Relaxed crystal structures

BaHgPF (P4/nmm), relaxed in r2SCAN+rVV10:
{"group": "P4/nmm", "origin": 2, "cell": {"a": 4.371, "c": 9.221}, "sites": [["F", "2a", 0.75, 0.25, 0], ["Hg", "2b", 0.75, 0.25, 0.5], ["Ba", "2c", 0.25, 0.25, 0.1597], ["P", "2c", 0.25, 0.25, 0.6773]]}

Ba2MgHgP2F2 (P-4m2), relaxed in r2SCAN+rVV10:
{"group": "P-4m2", "cell": {"a": 4.292, "c": 9.474}, "sites": [["F", "1a", 0, 0, 0], ["F", "1b", 0.5, 0.5, 0], ["Hg", "1c", 0.5, 0.5, 0.5], ["Mg", "1d", 0, 0, 0.5], ["Ba", "2g", 0, 0.5, 0.1598], ["P", "2g", 0, 0.5, 0.666]]}

Sr2MgHgP2F2 (P-4m2), relaxed in r2SCAN+rVV10:
{"group": "P-4m2", "cell": {"a": 4.164, "c": 9.032}, "sites": [["F", "1a", 0, 0, 0], ["F", "1b", 0.5, 0.5, 0], ["Hg", "1c", 0.5, 0.5, 0.5], ["Mg", "1d", 0, 0, 0.5], ["Sr", "2g", 0, 0.5, 0.1491], ["P", "2g", 0, 0.5, 0.6805]]}

KBaHgS2F (Pmmn), relaxed in r2SCAN+rVV10:
{"group": "Pmmn", "origin": 1, "cell": {"a": 4.26, "b": 4.216, "c": 16.303}, "sites": [["F", "2a", 0, 0, 0.0012], ["Hg", "2a", 0, 0, 0.276], ["Ba", "2b", 0, 0.5, 0.0946], ["S", "2b", 0, 0.5, 0.8169], ["S", "2b", 0, 0.5, 0.3723], ["K", "2b", 0, 0.5, 0.5723]]}

KBaHgSeSF (Pmmn), relaxed in r2SCAN+rVV10:
{"group": "Pmmn", "origin": 1, "cell": {"a": 4.284, "b": 4.358, "c": 16.386}, "sites": [["F", "2a", 0, 0, 0.0025], ["Hg", "2a", 0, 0, 0.2681], ["Ba", "2b", 0, 0.5, 0.0913], ["S", "2b", 0, 0.5, 0.8238], ["Se", "2b", 0, 0.5, 0.3677], ["K", "2b", 0, 0.5, 0.5749]]}

CsNaBa2Hg2Se2S2F2 (C2/m), relaxed in r2SCAN+rVV10:
{"group": "C2/m", "cell": {"a": 6.121, "b": 32.733, "c": 6.121, "beta": 91.09}, "sites": [["Cs", "4i", 0.2455, 0, 0.7545], ["Na", "4g", 0, 0.1098, 0], ["Hg", "4g", 0, 0.3904, 0], ["Hg", "4h", 0, 0.1097, 0.5], ["Se", "8j", 0.2658, 0.0643, 0.2659], ["S", "8j", 0.2441, 0.1615, 0.7558], ["Ba", "8j", 0.2536, 0.2044, 0.2517], ["F", "4g", 0, 0.2508, 0], ["F", "4h", 0, 0.2489, 0.5]]}

RbLiBa2Hg2Se2S2F2 (C2/m), relaxed in r2SCAN+rVV10:
{"group": "C2/m", "cell": {"a": 6.024, "b": 32.178, "c": 6.027, "beta": 91.34}, "sites": [["Rb", "4i", 0.255, 0, 0.7451], ["Li", "4g", 0, 0.1074, 0], ["Hg", "4g", 0, 0.3936, 0], ["Hg", "4h", 0, 0.1065, 0.5], ["Se", "8j", 0.2448, 0.0604, 0.2449], ["S", "8j", 0.2354, 0.158, 0.7644], ["Ba", "8j", 0.2536, 0.2024, 0.2517], ["F", "4g", 0, 0.2509, 0], ["F", "4h", 0, 0.2488, 0.5]]}

LiBa2HgPSF2 (P2221), relaxed in r2SCAN:
{"group": "P222_1", "cell": {"a": 6.041, "b": 9.458, "c": 6.072}, "sites": [["Hg", "2a", 0.18, 0, 0], ["Li", "2a", 0.7121, 0, 0], ["P", "2c", 0, 0.1765, 0.25], ["S", "2d", 0.5, 0.8396, 0.25], ["Ba", "2c", 0, 0.6591, 0.25], ["Ba", "2d", 0.5, 0.3338, 0.25], ["F", "2b", 0.253, 0.5, 0], ["F", "2b", 0.7454, 0.5, 0]]}

RbBa2AgHg2Se2S2F2 (C2/m), relaxed in r2SCAN:
{"group": "C2/m", "cell": {"a": 6.071, "b": 32.846, "c": 6.071, "beta": 91.38}, "sites": [["Rb", "4i", 0.2399, 0, 0.7602], ["Ag", "4g", 0, 0.1068, 0], ["Hg", "4g", 0, 0.393, 0], ["Hg", "4h", 0, 0.107, 0.5], ["Se", "8j", 0.2627, 0.0603, 0.2627], ["S", "8j", 0.2444, 0.16, 0.7556], ["Ba", "8j", 0.2506, 0.2033, 0.2502], ["F", "4g", 0, 0.251, 0], ["F", "4h", 0, 0.2493, 0.5]]}

RbBa2AgHg2Se2S2F2 (Cm), relaxed in r2SCAN+rVV10:
{"group": "Cm", "cell": {"a": 5.992, "b": 32.906, "c": 6.082, "beta": 90.42}, "sites": [["Rb", "2a", 0.24, 0, 0.76], ["Rb", "2a", 0.7516, 0, 0.2478], ["Ag", "4b", 0.0759, 0.1044, -0.0386], ["Hg", "4b", 0.5522, 0.1028, 0.0524], ["Hg", "4b", -0.0128, 0.11, 0.4854], ["Se", "4b", 0.242, 0.0584, 0.2664], ["Se", "4b", 0.7334, 0.0609, 0.7415], ["S", "4b", 0.2018, 0.1633, 0.7367], ["S", "4b", 0.7225, 0.1613, 0.2503], ["Ba", "4b", 0.2155, 0.2037, 0.2408], ["Ba", "4b", 0.7099, 0.2033, 0.7426], ["F", "4b", -0.0376, 0.2506, -0.0069], ["F", "4b", -0.0389, 0.2495, 0.4897]]}

RbBa2AgHg2Se2S2F2 (C2/m), relaxed in r2SCAN:
{"group": "C2/m", "cell": {"a": 6.105, "b": 33.734, "c": 6.179, "beta": 90.06}, "sites": [["Rb", "4i", 0.2461, 0, 0.7562], ["Ag", "4g", 0, 0.393, 0], ["Ba", "8j", 0.2469, 0.205, 0.2511], ["Hg", "8j", 0.0564, 0.1073, 0.7458], ["Se", "8j", 0.2487, 0.4393, 0.7469], ["S", "8j", 0.2339, 0.3339, 0.2382], ["F", "4g", 0, 0.2512, 0], ["F", "4h", 0, 0.2505, 0.5]]}

CsNaBa2Hg2Te2Se2F2 (C2/m), relaxed in r2SCAN:
{"group": "C2/m", "cell": {"a": 6.528, "b": 35.85, "c": 6.406, "beta": 89.23}, "sites": [["Cs", "4i", 0.2609, 0, 0.7624], ["Na", "4g", 0, 0.1177, 0], ["Hg", "8j", 0.5455, 0.1145, 0.2562], ["Te", "8j", 0.2492, 0.0653, 0.2689], ["Se", "8j", 0.2455, 0.173, 0.7598], ["Ba", "8j", 0.257, 0.2111, 0.2517], ["F", "4g", 0, 0.2479, 0], ["F", "4h", 0, 0.2488, 0.5]]}

CsNaBa2Hg2Te2Se2F2 (Cm), relaxed in r2SCAN+rVV10:
{"group": "Cm", "cell": {"a": 6.397, "b": 35.191, "c": 6.349, "beta": 89.26}, "sites": [["Cs", "2a", 0.255, 0, 0.75], ["Cs", "2a", 0.7355, 0, 0.239], ["Na", "4b", 0.9525, 0.1208, 0.0471], ["Hg", "4b", 0.5632, 0.11, 0.413], ["Hg", "4b", 0.417, 0.1066, 0.9], ["Te", "4b", 0.244, 0.0659, 0.2574], ["Te", "4b", 0.7529, 0.0665, 0.7381], ["Se", "4b", 0.235, 0.1696, 0.8116], ["Se", "4b", 0.7271, 0.173, 0.3014], ["Ba", "4b", 0.2351, 0.2096, 0.3069], ["Ba", "4b", 0.7214, 0.2102, 0.8033], ["F", "4b", -0.0224, 0.248, 0.0559], ["F", "4b", -0.02, 0.2488, 0.5584]]}

CsBa2AgHg2Te2Se2F2 (Cm), relaxed in r2SCAN:
{"group": "Cm", "cell": {"a": 6.337, "b": 34.974, "c": 6.419, "beta": 89.43}, "sites": [["Cs", "2a", 0.25, 0, 0.75], ["Cs", "2a", 0.7295, 0, 0.2367], ["Ag", "4b", 0.9509, 0.1206, 0.0238], ["Hg", "4b", 0.5789, 0.1084, 0.4004], ["Hg", "4b", 0.4001, 0.1069, 0.893], ["Te", "4b", 0.2278, 0.0692, 0.2572], ["Te", "4b", 0.7555, 0.0694, 0.7454], ["Se", "4b", 0.2339, 0.1704, 0.7827], ["Se", "4b", 0.7417, 0.1707, 0.2663], ["Ba", "4b", 0.2399, 0.2084, 0.2751], ["Ba", "4b", 0.7333, 0.2094, 0.7748], ["F", "4b", 0.9855, 0.2486, 0.0283], ["F", "4b", 0.9885, 0.2497, 0.526]]}

CsBa2AgHg2Te2Se2F2 (Cm), relaxed in r2SCAN+rVV10:
{"group": "Cm", "cell": {"a": 6.29, "b": 34.392, "c": 6.361, "beta": 89.2}, "sites": [["Cs", "2a", 0.25, 0, 0.75], ["Cs", "2a", 0.7221, 0, 0.2309], ["Ag", "4b", 0.949, 0.1202, 0.0159], ["Hg", "4b", 0.5725, 0.1087, 0.402], ["Hg", "4b", 0.4025, 0.1058, 0.8964], ["Te", "4b", 0.2193, 0.0688, 0.2602], ["Te", "4b", 0.7584, 0.068, 0.7387], ["Se", "4b", 0.2347, 0.1695, 0.7705], ["Se", "4b", 0.74, 0.171, 0.2583], ["Ba", "4b", 0.2392, 0.2079, 0.2649], ["Ba", "4b", 0.7329, 0.2088, 0.7645], ["F", "4b", 0.9848, 0.2485, 0.0177], ["F", "4b", 0.988, 0.2497, 0.5161]]}
